Relaxed surfaces of Mg8CuAg7Sb8 (C2)

Miller indices refer to the conventional cell with roughly a = 12.5 Å, b = 12.9 Å, c = 9.0 Å, beta = 134.1°. A slab's termination, or an adsorbate's site, needn't be the most stable one. Unless it was free, the lattice is the bulk crystal's, which may come from another functional.

A (001) slab (14 Ag, 2 Cu, 16 Mg and 16 Sb atoms), relaxed in r2SCAN+rVV10:
48
Lattice="9.0344 0 0 -0.2901 9.0298 0 0 0 26.5895" pbc="T T F"
Ag 9.015 0.042 7.587
Sb 4.618 6.8 8.175
Sb 4.178 2.354 8.301
Sb 0.135 6.536 8.252
Mg 6.732 4.794 8.402
Sb 8.474 2.488 8.466
Mg 1.924 4.258 8.516
Mg 2.547 8.771 8.641
Mg 6.241 0.337 8.712
Ag 1.876 1.982 10.083
Cu 6.355 2.623 10.145
Ag 6.82 7.005 10.087
Ag 4.425 4.576 10.186
Ag 2.37 6.491 10.161
Ag -0.143 8.818 10.36
Sb 6.606 0.302 11.742
Mg 4.225 2.096 11.734
Mg 8.644 2.501 11.714
Sb 6.763 4.699 11.819
Sb 1.973 4.258 11.883
Mg 0.066 6.419 11.869
Mg 4.572 7.024 11.902
Sb 2.234 8.809 11.873
Ag 0.008 0.002 13.245
Ag 4.38 4.516 13.344
Sb 4.683 2.009 14.717
Sb 0.189 2.416 14.707
Mg 7.002 4.252 14.721
Mg 6.252 8.759 14.687
Sb 8.646 6.644 14.771
Sb 4.002 6.942 14.847
Mg 2.422 0.234 14.855
Mg 1.869 4.834 14.875
Ag 4.598 4.384 16.229
Ag 7.004 1.947 16.428
Cu 1.674 7.118 16.444
Ag 8.694 8.985 16.404
Ag 2.46 2.586 16.507
Ag 6.343 6.513 16.502
Mg 4.731 1.697 17.948
Mg 3.954 7.305 17.877
Mg 0.187 2.464 18.073
Sb 1.876 5.004 18.123
Mg 8.55 6.672 18.187
Sb 2.163 0.273 18.288
Sb 6.887 4.179 18.338
Sb 6.477 8.72 18.415
Ag 4.339 4.542 19.002

A (20-1) slab (14 Ag, 2 Cu, 16 Mg and 16 Sb atoms), relaxed in r2SCAN+rVV10:
48
Lattice="9.1122 0 0 0.1327 9.1112 0 0 0 26.6994" pbc="T T F"
Ag 9.217 9.075 7.714
Sb 4.951 2.252 8.348
Sb 0.416 2.496 8.353
Sb 4.325 6.771 8.429
Mg 7.08 4.233 8.596
Sb 8.685 6.622 8.556
Mg 2.07 4.862 8.678
Mg 2.866 0.287 8.781
Mg 6.407 8.758 8.837
Ag 7.198 1.982 10.183
Cu 6.583 6.465 10.245
Ag 2.009 7.158 10.181
Ag 2.64 2.588 10.257
Ag 4.654 4.546 10.27
Ag 0.134 0.187 10.498
Mg 8.873 6.59 11.815
Mg 4.382 7.057 11.754
Mg 4.908 1.996 11.882
Mg 0.32 2.634 11.949
Sb 7.043 4.341 11.862
Sb 2.169 4.847 11.934
Sb 6.812 8.779 11.868
Sb 2.517 0.262 11.982
Ag 4.622 4.559 13.314
Ag 0 0.002 13.386
Sb 4.918 7.072 14.718
Mg 6.554 0.326 14.817
Sb 4.252 2.131 14.831
Sb 8.93 2.426 14.837
Mg 7.258 4.84 14.75
Sb 0.386 6.657 14.765
Mg 2.093 4.224 14.884
Mg 2.628 8.838 14.945
Ag 4.809 4.69 16.201
Ag 9.1 0.035 16.429
Ag 7.246 7.161 16.442
Cu 1.935 1.935 16.455
Ag 6.573 2.616 16.516
Ag 2.694 6.463 16.519
Mg 4.225 1.726 17.863
Mg 4.948 7.42 17.918
Mg 0.398 6.557 18.022
Mg 8.822 2.465 18.103
Sb 2.122 4.035 18.144
Sb 7.122 4.938 18.346
Sb 2.34 8.785 18.271
Sb 6.811 0.365 18.351
Ag 4.582 4.532 18.985

A (010) slab (14 Ag, 2 Cu, 16 Mg and 16 Sb atoms), relaxed in r2SCAN+rVV10 with the first 18 atoms held:
48
Lattice="8.9642 0 0 -0.1574 8.9689 0 0 0 26.5408" pbc="T T F"
Mg 6.407 0.074 11.635
Sb 8.871 2.438 11.614
Sb -0.064 6.531 11.614
Mg 2.4 8.895 11.635
Sb 4.389 2.193 11.953
Sb 4.417 6.775 11.953
Mg 2.033 4.448 12.059
Mg 6.774 4.521 12.059
Cu 0 0 12.851
Ag 4.403 4.484 13.69
Mg -0.009 2.286 14.521
Mg 8.816 6.683 14.521
Sb 2.176 0.053 14.554
Sb 6.63 8.916 14.554
Mg 4.522 1.85 14.874
Mg 4.285 7.118 14.874
Sb 6.94 4.433 14.972
Sb 1.866 4.536 14.972
Ag 0 0 7.425
Sb 2.241 4.324 7.947
Sb 6.566 4.644 7.947
Mg 4.364 2.268 8.141
Mg 4.443 6.701 8.141
Sb 6.428 0.199 8.268
Sb 2.379 8.769 8.268
Mg 8.774 2.801 8.523
Mg 0.033 6.168 8.523
Ag 2.237 2.239 10.009
Ag 6.57 6.73 10.009
Ag 6.478 2.516 10.055
Ag 4.403 4.484 10.101
Ag 2.329 6.453 10.055
Ag 0 0 10.167
Ag 4.403 4.484 16.398
Ag 6.935 2.023 16.524
Ag 2.207 2.188 16.548
Ag 6.6 6.781 16.548
Ag 1.872 6.946 16.524
Ag 0 0 16.57
Mg 7.199 4.354 18.042
Mg 1.607 4.615 18.042
Sb 4.622 2.05 18.312
Sb 4.185 6.919 18.312
Mg 2.256 0.077 18.449
Mg 6.55 8.892 18.449
Sb 0.12 2.163 18.645
Sb 8.687 6.806 18.645
Cu 4.403 4.484 18.925

A (021) slab (21 Ag, 3 Cu, 24 Mg and 24 Sb atoms), relaxed in r2SCAN+rVV10 with the first 24 atoms held:
72
Lattice="9.1122 0 0 -0.006 12.5698 0 0 0 26.3246" pbc="T T F"
Ag 6.524 0.018 11.84
Mg 8.799 1.792 11.801
Cu 2.481 6.282 11.756
Mg 0.162 7.905 11.783
Sb 0.204 4.718 11.871
Sb 8.784 10.824 11.93
Sb 4.608 4.609 12.152
Mg 4.663 8.022 12.239
Ag 6.945 6.26 12.27
Sb 4.238 10.923 12.261
Ag 1.88 12.566 12.345
Mg 4.216 1.684 12.387
Sb 2.331 7.844 14.031
Mg 2.421 4.657 14.073
Mg 6.517 10.825 14.121
Sb 6.608 1.668 14.179
Ag 8.968 3.273 14.315
Ag 8.994 9.288 14.344
Ag 8.959 12.565 14.348
Ag 8.911 6.28 14.399
Sb 6.49 7.924 14.545
Sb 2.268 1.738 14.56
Mg 6.365 4.593 14.569
Mg 2.392 10.77 14.551
Sb 4.28 4.622 7.101
Sb 4.787 11.083 7.143
Mg 4.665 1.581 7.427
Sb 8.858 4.614 7.393
Ag 2.023 6.209 7.431
Sb 9.095 10.974 7.401
Mg 4.416 7.974 7.541
Cu 6.95 12.429 7.62
Ag 6.53 6.077 7.74
Ag 2.408 12.35 7.711
Mg 0.015 1.642 7.759
Mg 8.911 8.031 7.881
Mg 1.811 4.422 9.443
Sb 6.822 1.638 9.533
Sb 2.187 7.961 9.634
Mg 7.121 10.781 9.552
Ag 4.432 3.159 9.745
Ag 4.344 5.998 9.737
Ag 4.433 9.706 9.74
Sb 6.749 7.929 9.846
Sb 2.017 1.599 9.879
Mg 7.234 4.477 9.859
Mg 1.646 10.839 9.857
Ag 4.412 12.517 9.875
Mg 4.661 1.505 16.29
Mg 4.177 8.064 16.32
Cu 6.898 12.559 16.291
Ag 1.947 6.366 16.412
Sb 4.607 10.952 16.412
Sb 4.219 4.484 16.538
Sb 9.004 10.887 16.731
Ag 2.171 0.093 16.767
Sb 8.832 4.605 16.887
Ag 6.569 6.418 16.864
Mg 9.011 1.706 17.187
Mg 8.805 8.05 17.403
Mg 6.529 4.14 18.515
Mg 2.011 4.396 18.624
Mg 6.739 10.756 18.553
Ag 4.472 6.361 18.705
Sb 6.629 1.215 18.761
Ag 4.141 2.65 18.754
Ag 4.408 9.296 18.817
Mg 1.93 10.671 18.772
Ag 4.12 12.382 18.843
Sb 2.05 7.717 18.99
Sb 1.789 1.342 19.405
Sb 6.762 7.865 19.412
